Relaxed structures from a DFT study of S substituting for Al at the coincidence interface of RuAl(110) with Si-terminated 3C-SiC(111)

They can include metastable forms and reference structures, such as a clean host or a free molecule. Learned potentials proposed many of the starting structures, and made any amorphous part.

A periodic cell (Al77C80Ru78SSi80), relaxed in r2SCAN with the first 66 atoms held:
316
Lattice="-8.9482 8.4365 0 -5.9655 -12.6547 0 -0.5415 -0.1772 22.9711" pbc="T T T"
Si -8.289 -10.577 20.204
Si -5.266 -9.76 20.234
Si -10.53 -8.459 20.198
Si -4.512 -6.818 20.2
Si -12.781 -6.377 20.186
Si -9.772 -5.571 20.23
Si -6.78 -4.674 20.187
Si -14.988 -4.277 20.176
Si -3.815 -3.89 20.176
Si -11.979 -3.455 20.225
Si -9.026 -2.583 20.207
Si -6.049 -1.75 20.206
Si -3.044 -0.958 20.249
Si -11.249 -0.465 20.199
Si -8.294 0.38 20.213
Si -5.274 1.254 20.211
Si -10.504 2.497 20.154
Si -7.533 3.328 20.23
Si -9.776 5.386 20.202
Si -7.515 -7.658 20.253
C -7.003 -9.369 20.807
C -9.242 -7.257 20.842
C -3.278 -5.556 20.793
C -11.516 -5.171 20.834
C -8.513 -4.281 20.769
C -5.529 -3.414 20.829
C -2.553 -2.675 20.818
C -10.742 -2.168 20.755
C -12.961 -0.067 20.777
C -10.011 0.809 20.804
C -7.011 1.589 20.839
C -9.258 3.713 20.79
C -6.299 4.602 20.774
C -8.579 6.693 20.828
C -6.235 -6.356 20.936
C -13.73 -3.068 20.883
C -7.768 -1.312 20.882
C -4.812 -0.457 20.858
C -1.851 0.372 20.894
C -4.04 2.533 20.858
Ru -6.372 -0.106 22.499
Ru -6.388 -4.475 22.636
Ru -15.377 -4.432 22.608
Ru -3.488 -0.151 22.619
Ru -9.481 -8.559 22.699
Ru -6.478 -8.618 22.744
Ru -3.326 -4.41 22.695
Ru -9.369 -4.341 22.678
Ru -9.439 -0.077 22.74
Al -11.008 1.851 22.734
Al -10.937 -6.439 22.801
Ru -12.351 -4.352 22.76
Al -4.968 -2.362 22.795
Al -2.024 -2.256 22.817
Al -10.909 -2.214 22.808
Al -7.884 -2.237 22.832
Al -7.847 1.945 22.787
Ru -6.439 4.141 22.818
Al -7.944 6.161 22.79
Al -7.885 -10.7 22.891
Al -7.975 -6.51 22.857
Al -4.991 -6.472 22.894
Al -13.923 -2.303 22.874
Ru -12.575 -0.149 22.872
Al -4.851 2.02 22.853
Ru -9.382 3.953 22.886
Al -7.37 -4.18 1.833
Al -4.387 -4.201 1.833
Ru -5.88 -2.082 1.841
Al -4.42 0.023 1.849
Ru -8.902 2.182 1.822
Ru -8.887 6.325 1.837
Ru -5.906 -10.542 1.91
Al -10.322 -8.408 1.906
Al -7.415 -8.404 1.865
Ru -11.861 -6.3 1.898
Ru -8.899 -6.265 1.89
Ru -5.917 -6.296 1.932
Al -13.36 -4.198 1.902
Al -10.407 -4.166 1.908
Ru -11.871 -2.055 1.893
Ru -8.869 -2.081 1.862
Ru -2.936 -2.06 1.867
Al -10.336 0.023 1.902
Al -7.376 0.03 1.864
Al -1.401 0.004 1.89
Ru -11.866 2.108 1.905
Ru -5.88 2.127 1.856
Ru -2.895 2.101 1.907
Al -4.477 -8.415 1.989
Al -10.455 4.258 1.957
Al -7.352 4.25 1.99
Al -7.373 -10.533 4.036
Ru -8.866 -8.415 3.99
Ru -5.926 -8.412 4.027
Al -10.376 -6.297 4.008
Al -7.401 -6.291 4.013
Al -4.407 -6.305 4.04
Ru -14.85 -4.206 3.995
Ru -11.879 -4.189 4.002
Ru -8.888 -4.168 3.966
Ru -5.88 -4.171 3.96
Ru -2.95 -4.187 4.008
Al -13.368 -2.076 4.03
Al -10.369 -2.071 4.013
Al -7.384 -2.073 4.003
Al -4.413 -2.074 4.027
Al -1.43 -2.089 4.003
Ru -11.861 0.037 4.023
Ru -8.89 0.035 3.975
Ru -5.892 0.017 3.961
Ru -2.916 0.016 3.993
Al -10.375 2.144 4.017
Al -7.414 2.141 3.979
Al -4.406 2.129 4.004
Ru -8.903 4.242 4.004
Ru -5.883 4.239 3.997
Al -7.408 6.343 3.996
Al -7.389 -4.263 5.981
Al -7.398 0.118 6.003
Al -10.37 -8.41 6.077
Al -7.383 -8.418 6.115
Al -4.415 -8.403 6.12
Ru -11.887 -6.288 6.101
Ru -8.88 -6.297 6.109
Al -13.379 -4.183 6.106
Al -10.362 -4.175 6.062
Al -4.419 -4.184 6.119
Ru -11.866 -2.062 6.127
Ru -2.918 -2.087 6.15
Al -10.367 0.038 6.114
Al -4.416 0.011 6.08
Al -1.423 0.016 6.116
Ru -5.913 2.143 6.089
Ru -2.91 2.111 6.112
Al -7.407 4.248 6.069
Al -10.394 4.255 6.117
Ru -8.893 6.347 6.144
Ru -5.894 -10.519 6.168
Ru -5.894 -6.301 6.158
Ru -8.829 -2.063 6.182
Ru -5.974 -2.093 6.223
Ru -11.866 2.156 6.161
Ru -8.909 2.156 6.155
Al -10.354 -6.292 8.146
Ru -8.833 -4.103 8.137
S -7.433 -2.053 8.13
Al -4.448 2.125 8.11
Al -7.398 -10.53 8.248
Ru -8.882 -8.42 8.167
Ru -14.86 -4.218 8.246
Ru -11.846 -4.195 8.163
Ru -5.978 -4.167 8.193
Al -10.509 -2.034 8.226
Ru -8.82 -0.028 8.204
Ru -5.922 -0.044 8.152
Ru -2.938 0 8.244
Al -7.377 2.136 8.236
Ru -8.875 4.267 8.237
Ru -5.934 4.267 8.154
Ru -5.898 -8.371 8.264
Al -7.42 -6.311 8.261
Al -4.45 -6.268 8.304
Ru -2.915 -4.204 8.28
Al -13.333 -2.06 8.278
Al -4.285 -2.12 8.271
Al -1.42 -2.086 8.328
Ru -11.877 0.118 8.251
Al -10.342 2.143 8.324
Al -7.408 6.379 8.279
Al -10.413 -8.396 10.101
Ru -6.047 -2.082 10.149
Al -7.446 -8.497 10.195
Al -4.553 -4.189 10.166
Al -13.255 -4.113 10.184
Al -10.323 -4.093 10.171
Ru -8.835 -2.071 10.179
Al -10.383 0.08 10.23
Al -10.267 4.229 10.226
Al -7.356 4.275 10.203
Al -4.419 -8.432 10.288
Ru -11.825 -6.287 10.345
Ru -9.052 -6.286 10.347
Al -7.534 -4.271 10.26
Al -4.456 -0.115 10.264
Al -7.276 0.13 10.269
Al -1.488 0.061 10.258
Ru -5.728 2.107 10.323
Ru -3.011 2.115 10.345
Ru -5.879 -10.537 10.371
Ru -11.802 -2.048 10.461
Ru -8.781 2.095 10.531
Ru -11.975 2.237 10.654
Ru -6.083 -6.306 10.834
Ru -2.932 -2.279 10.823
Ru -8.839 6.532 10.77
Si -6.061 -1.686 12.532
Si -10.398 2.404 12.531
Si -8.293 -10.544 12.601
Si -5.36 -9.776 12.589
Si -4.502 -6.836 12.614
Si -12.733 -6.39 12.554
Si -9.745 -5.518 12.566
Si -15.006 -4.198 12.62
Si -11.997 -3.305 12.616
Si -9.032 -2.521 12.57
Si -11.322 -0.585 12.637
Si -5.358 1.322 12.62
Si -7.615 3.244 12.612
Si -10.567 -8.507 12.666
Si -7.589 -7.591 12.657
Si -6.771 -4.643 12.704
Si -3.841 -3.795 12.65
Si -3.119 -0.781 12.697
Si -8.333 0.481 12.669
Si -9.804 5.431 12.669
C -3.274 -5.517 13.137
C -6.28 -6.365 13.211
C -11.505 -5.069 13.191
C -2.584 -2.526 13.208
C -7.781 -1.258 13.246
C -6.347 4.569 13.248
C -8.52 6.716 13.171
C -7.069 -9.284 13.29
C -9.315 -7.215 13.286
C -8.52 -4.234 13.261
C -5.543 -3.38 13.288
C -13.749 -2.995 13.308
C -4.846 -0.401 13.268
C -13.04 -0.081 13.28
C -1.82 0.415 13.286
C -10.079 0.738 13.308
C -4.062 2.501 13.342
C -9.318 3.757 13.301
C -10.721 -2.175 13.387
C -7.061 1.651 13.389
Si -3.296 -5.545 15.108
Si -11.516 -5.097 15.119
Si -7.788 -1.284 15.149
Si -6.317 4.587 15.149
Si -8.537 6.702 15.133
Si -7.059 -9.304 15.175
Si -9.293 -7.214 15.178
Si -6.285 -6.378 15.16
Si -8.532 -4.246 15.154
Si -5.553 -3.398 15.165
Si -13.758 -2.993 15.176
Si -2.596 -2.553 15.161
Si -10.753 -2.16 15.217
Si -4.829 -0.426 15.162
Si -13.021 -0.063 15.164
Si -1.828 0.402 15.175
Si -10.042 0.773 15.178
Si -7.05 1.655 15.221
Si -4.06 2.502 15.207
Si -9.301 3.749 15.169
C -5.034 -5.112 15.737
C -11.042 4.181 15.749
C -6.546 -11 15.798
C -8.777 -8.891 15.829
C -5.797 -8.06 15.797
C -11.034 -6.79 15.768
C -8.022 -5.951 15.77
C -13.261 -4.698 15.761
C -10.264 -3.864 15.811
C -7.281 -2.987 15.785
C -4.311 -2.13 15.78
C -12.505 -1.744 15.809
C -1.327 -1.312 15.759
C -9.51 -0.895 15.821
C -6.544 -0.039 15.826
C -3.557 0.8 15.816
C -11.777 1.214 15.77
C -8.803 2.06 15.802
C -5.799 2.918 15.821
C -8.05 5.014 15.771
Si -6.544 -11.001 17.685
Si -8.777 -8.888 17.711
Si -5.789 -8.068 17.7
Si -11.029 -6.795 17.671
Si -8.024 -5.958 17.683
Si -5.041 -5.119 17.652
Si -13.257 -4.693 17.665
Si -10.267 -3.857 17.7
Si -7.284 -2.993 17.677
Si -4.309 -2.15 17.683
Si -12.5 -1.74 17.693
Si -1.328 -1.323 17.679
Si -9.516 -0.889 17.691
Si -6.542 -0.036 17.705
Si -3.559 0.801 17.703
Si -11.767 1.208 17.666
Si -8.783 2.056 17.683
Si -5.795 2.922 17.695
Si -11.032 4.168 17.659
Si -8.042 5.004 17.675
C -8.275 -10.595 18.322
C -5.283 -9.77 18.32
C -10.514 -8.472 18.303
C -7.509 -7.633 18.339
C -4.547 -6.799 18.301
C -12.773 -6.38 18.291
C -9.766 -5.553 18.317
C -6.769 -4.696 18.285
C -15.003 -4.267 18.29
C -3.813 -3.848 18.276
C -12.013 -3.445 18.311
C -9.005 -2.584 18.312
C -6.036 -1.733 18.319
C -3.061 -0.9 18.334
C -11.251 -0.474 18.29
C -8.274 0.369 18.322
C -5.284 1.23 18.325
C -10.523 2.474 18.271
C -7.532 3.309 18.312
C -9.778 5.421 18.288

A periodic cell (Al77C80Ru78SSi80), relaxed in r2SCAN with the first 66 atoms held:
316
Lattice="-8.9482 8.4365 0 -5.9655 -12.6547 0 -0.5415 -0.1772 22.9711" pbc="T T T"
Si -8.289 -10.577 20.204
Si -5.266 -9.76 20.234
Si -10.53 -8.459 20.198
Si -4.512 -6.818 20.2
Si -12.781 -6.377 20.186
Si -9.772 -5.571 20.23
Si -6.78 -4.674 20.187
Si -14.988 -4.277 20.176
Si -3.815 -3.89 20.176
Si -11.979 -3.455 20.225
Si -9.026 -2.583 20.207
Si -6.049 -1.75 20.206
Si -3.044 -0.958 20.249
Si -11.249 -0.465 20.199
Si -8.294 0.38 20.213
Si -5.274 1.254 20.211
Si -10.504 2.497 20.154
Si -7.533 3.328 20.23
Si -9.776 5.386 20.202
Si -7.515 -7.658 20.253
C -7.003 -9.369 20.807
C -9.242 -7.257 20.842
C -3.278 -5.556 20.793
C -11.516 -5.171 20.834
C -8.513 -4.281 20.769
C -5.529 -3.414 20.829
C -2.553 -2.675 20.818
C -10.742 -2.168 20.755
C -12.961 -0.067 20.777
C -10.011 0.809 20.804
C -7.011 1.589 20.839
C -9.258 3.713 20.79
C -6.299 4.602 20.774
C -8.579 6.693 20.828
C -6.235 -6.356 20.936
C -13.73 -3.068 20.883
C -7.768 -1.312 20.882
C -4.812 -0.457 20.858
C -1.851 0.372 20.894
C -4.04 2.533 20.858
Ru -6.372 -0.106 22.499
Ru -6.388 -4.475 22.636
Ru -15.377 -4.432 22.608
Ru -3.488 -0.151 22.619
Ru -9.481 -8.559 22.699
Ru -6.478 -8.618 22.744
Ru -3.326 -4.41 22.695
Ru -9.369 -4.341 22.678
Ru -9.439 -0.077 22.74
Al -11.008 1.851 22.734
Al -10.937 -6.439 22.801
Ru -12.351 -4.352 22.76
Al -4.968 -2.362 22.795
Al -2.024 -2.256 22.817
Al -10.909 -2.214 22.808
Al -7.884 -2.237 22.832
Al -7.847 1.945 22.787
Ru -6.439 4.141 22.818
Al -7.944 6.161 22.79
Al -7.885 -10.7 22.891
Al -7.975 -6.51 22.857
Al -4.991 -6.472 22.894
Al -13.923 -2.303 22.874
Ru -12.575 -0.149 22.872
Al -4.851 2.02 22.853
Ru -9.382 3.953 22.886
Al -7.37 -4.187 1.831
Al -4.388 -4.207 1.838
Ru -5.879 -2.09 1.837
Ru -5.877 2.12 1.85
Ru -8.901 2.174 1.818
Ru -8.882 6.316 1.835
Ru -5.903 -10.551 1.909
Al -10.321 -8.416 1.904
Al -7.41 -8.414 1.859
Ru -11.859 -6.309 1.896
Ru -8.895 -6.275 1.89
Ru -5.917 -6.305 1.934
Al -13.357 -4.206 1.9
Al -10.401 -4.174 1.913
Ru -11.87 -2.062 1.889
Ru -8.868 -2.09 1.859
Ru -2.933 -2.069 1.862
Al -10.33 0.015 1.907
Al -7.376 0.023 1.861
Al -4.419 0.014 1.85
Al -1.395 -0.005 1.888
Ru -11.868 2.1 1.904
Ru -2.891 2.092 1.902
Al -4.476 -8.425 1.985
Al -10.452 4.249 1.955
Al -7.352 4.24 1.987
Al -7.364 -10.555 4.03
Ru -8.854 -8.433 3.978
Ru -5.921 -8.43 4.021
Al -10.366 -6.315 4.006
Al -7.402 -6.307 4.023
Al -4.406 -6.32 4.043
Ru -14.842 -4.228 3.996
Ru -11.877 -4.209 3.998
Ru -8.872 -4.194 3.973
Ru -5.89 -4.199 3.966
Ru -2.944 -4.207 4.008
Al -13.36 -2.096 4.032
Al -10.379 -2.087 3.994
Al -7.385 -2.087 3.984
Al -4.395 -2.093 4.006
Al -1.433 -2.106 3.99
Ru -11.863 0.023 4.017
Ru -8.877 0.028 3.98
Ru -5.893 0.006 3.955
Ru -2.906 0 3.985
Al -10.373 2.127 4.007
Al -7.411 2.124 3.969
Al -4.396 2.112 3.989
Ru -8.9 4.226 4.003
Ru -5.88 4.222 3.99
Al -7.401 6.324 4.002
Al -10.345 -8.447 6.045
Al -7.375 -8.44 6.107
Al -4.408 -8.418 6.12
Ru -11.861 -6.337 6.096
Ru -8.874 -6.321 6.121
Ru -5.905 -6.321 6.149
Al -13.375 -4.215 6.105
Al -10.375 -4.21 6.059
Al -7.396 -4.207 6.068
Al -4.404 -4.214 6.118
Ru -11.868 -2.087 6.139
Ru -8.901 -2.097 6.094
Ru -5.891 -2.118 6.1
Al -10.377 0.021 6.104
Al -7.391 0 6.067
Al -4.399 -0.015 6.064
Al -1.411 -0.005 6.114
Ru -8.897 2.136 6.13
Ru -5.902 2.1 6.054
Ru -2.897 2.084 6.101
Al -10.373 4.219 6.131
Al -7.404 4.22 6.074
Ru -8.914 6.304 6.133
Ru -5.886 -10.539 6.164
Ru -2.892 -2.114 6.161
Ru -11.856 2.137 6.156
Al -7.411 -2.125 8.134
Al -7.365 2.013 8.13
Al -4.421 2.078 8.097
Al -7.428 6.417 8.127
Al -7.402 -10.554 8.246
Ru -8.879 -8.449 8.151
Al -10.386 -6.343 8.195
Ru -5.93 -4.267 8.205
Ru -11.848 -4.22 8.178
Ru -8.914 -4.233 8.158
Al -4.395 -2.158 8.24
Al -10.402 -2.078 8.227
Ru -8.885 0.019 8.202
Ru -5.868 -0.041 8.156
Ru -2.934 -0.049 8.231
Ru -5.919 4.182 8.153
Ru -5.895 -8.39 8.254
Al -7.431 -6.344 8.29
Al -4.408 -6.307 8.289
Ru -14.866 -4.216 8.257
Ru -2.873 -4.2 8.282
Al -13.316 -2.078 8.281
Ru -11.866 0.083 8.257
Al -10.339 2.147 8.309
Al -1.395 -2.103 8.356
Ru -8.766 4.253 8.404
S -7.172 3.977 10.043
Al -10.335 -8.421 10.108
Al -7.429 -8.52 10.192
Ru -12.107 -6.531 10.214
Al -10.385 -4.191 10.227
Al -7.53 -4.227 10.186
Al -4.502 -4.223 10.162
Al -13.221 -4.14 10.199
Al -7.312 0.007 10.188
Al -10.369 0.078 10.239
Al -4.423 -8.452 10.285
Ru -8.868 -2.097 10.277
Ru -5.992 -2.136 10.266
Al -4.449 -0.147 10.271
Al -1.526 0.07 10.26
Ru -5.769 2.101 10.291
Ru -3.016 2.096 10.348
Al -10.33 4.217 10.268
Ru -5.873 -10.548 10.365
Ru -9.061 -6.326 10.422
Ru -11.796 -2.066 10.458
Ru -8.705 2.139 10.552
Ru -11.948 2.191 10.648
Ru -6.087 -6.3 10.82
Ru -8.904 6.684 10.842
Ru -2.922 -2.296 10.863
Si -12.706 -6.341 12.542
Si -10.414 2.418 12.54
Si -8.292 -10.536 12.604
Si -5.365 -9.764 12.585
Si -4.507 -6.821 12.607
Si -9.749 -5.482 12.601
Si -15.014 -4.191 12.63
Si -11.999 -3.287 12.627
Si -9.044 -2.524 12.621
Si -6.077 -1.644 12.578
Si -11.317 -0.571 12.638
Si -5.36 1.34 12.611
Si -10.55 -8.494 12.653
Si -7.583 -7.572 12.655
Si -6.788 -4.616 12.68
Si -3.861 -3.764 12.657
Si -3.127 -0.759 12.707
Si -8.336 0.502 12.657
Si -7.641 3.269 12.653
Si -9.818 5.459 12.672
C -3.287 -5.495 13.136
C -6.283 -6.34 13.203
C -11.503 -5.043 13.221
C -2.595 -2.503 13.225
C -6.349 4.58 13.202
C -8.51 6.725 13.18
C -7.072 -9.268 13.286
C -9.315 -7.195 13.278
C -8.52 -4.222 13.295
C -5.561 -3.357 13.296
C -13.757 -2.98 13.309
C -7.799 -1.232 13.268
C -4.851 -0.371 13.286
C -13.042 -0.068 13.275
C -1.823 0.432 13.299
C -10.078 0.758 13.312
C -4.062 2.514 13.335
C -9.336 3.78 13.302
C -10.732 -2.157 13.409
C -7.062 1.67 13.387
Si -3.303 -5.531 15.109
Si -11.518 -5.075 15.129
Si -6.317 4.599 15.13
Si -8.54 6.716 15.128
Si -7.061 -9.291 15.172
Si -9.294 -7.199 15.178
Si -6.289 -6.362 15.155
Si -8.534 -4.234 15.175
Si -5.564 -3.383 15.172
Si -13.764 -2.979 15.177
Si -2.601 -2.538 15.165
Si -10.762 -2.146 15.234
Si -7.8 -1.267 15.166
Si -4.832 -0.408 15.175
Si -13.025 -0.052 15.161
Si -1.831 0.416 15.182
Si -10.046 0.786 15.18
Si -7.051 1.668 15.223
Si -4.062 2.512 15.202
Si -9.307 3.766 15.177
C -5.04 -5.098 15.737
C -6.55 -10.987 15.801
C -8.78 -8.879 15.825
C -5.8 -8.046 15.793
C -11.037 -6.779 15.76
C -8.024 -5.942 15.776
C -13.266 -4.684 15.765
C -10.266 -3.849 15.826
C -7.287 -2.97 15.797
C -4.317 -2.116 15.785
C -12.514 -1.73 15.815
C -1.329 -1.3 15.763
C -9.519 -0.879 15.833
C -6.549 -0.024 15.834
C -3.56 0.815 15.823
C -11.782 1.226 15.769
C -8.805 2.074 15.801
C -5.801 2.933 15.814
C -11.048 4.193 15.753
C -8.048 5.026 15.764
Si -6.546 -10.993 17.687
Si -8.778 -8.881 17.71
Si -5.792 -8.06 17.698
Si -11.031 -6.789 17.668
Si -8.025 -5.954 17.687
Si -5.044 -5.112 17.653
Si -13.26 -4.685 17.666
Si -10.269 -3.848 17.708
Si -7.287 -2.984 17.684
Si -4.312 -2.142 17.685
Si -12.505 -1.733 17.697
Si -1.329 -1.316 17.68
Si -9.52 -0.88 17.698
Si -6.545 -0.027 17.71
Si -3.56 0.81 17.706
Si -11.77 1.215 17.666
Si -8.785 2.063 17.684
Si -5.796 2.931 17.692
Si -11.035 4.175 17.661
Si -8.041 5.011 17.672
C -8.277 -10.588 18.323
C -5.286 -9.763 18.322
C -10.515 -8.466 18.301
C -7.511 -7.628 18.339
C -4.55 -6.792 18.301
C -12.774 -6.374 18.29
C -9.768 -5.548 18.317
C -6.771 -4.69 18.286
C -15.005 -4.261 18.292
C -3.816 -3.841 18.276
C -12.016 -3.438 18.314
C -9.008 -2.576 18.317
C -6.037 -1.724 18.322
C -3.063 -0.893 18.336
C -11.255 -0.466 18.292
C -8.277 0.377 18.324
C -5.286 1.238 18.326
C -10.525 2.48 18.271
C -7.532 3.316 18.31
C -9.778 5.426 18.287
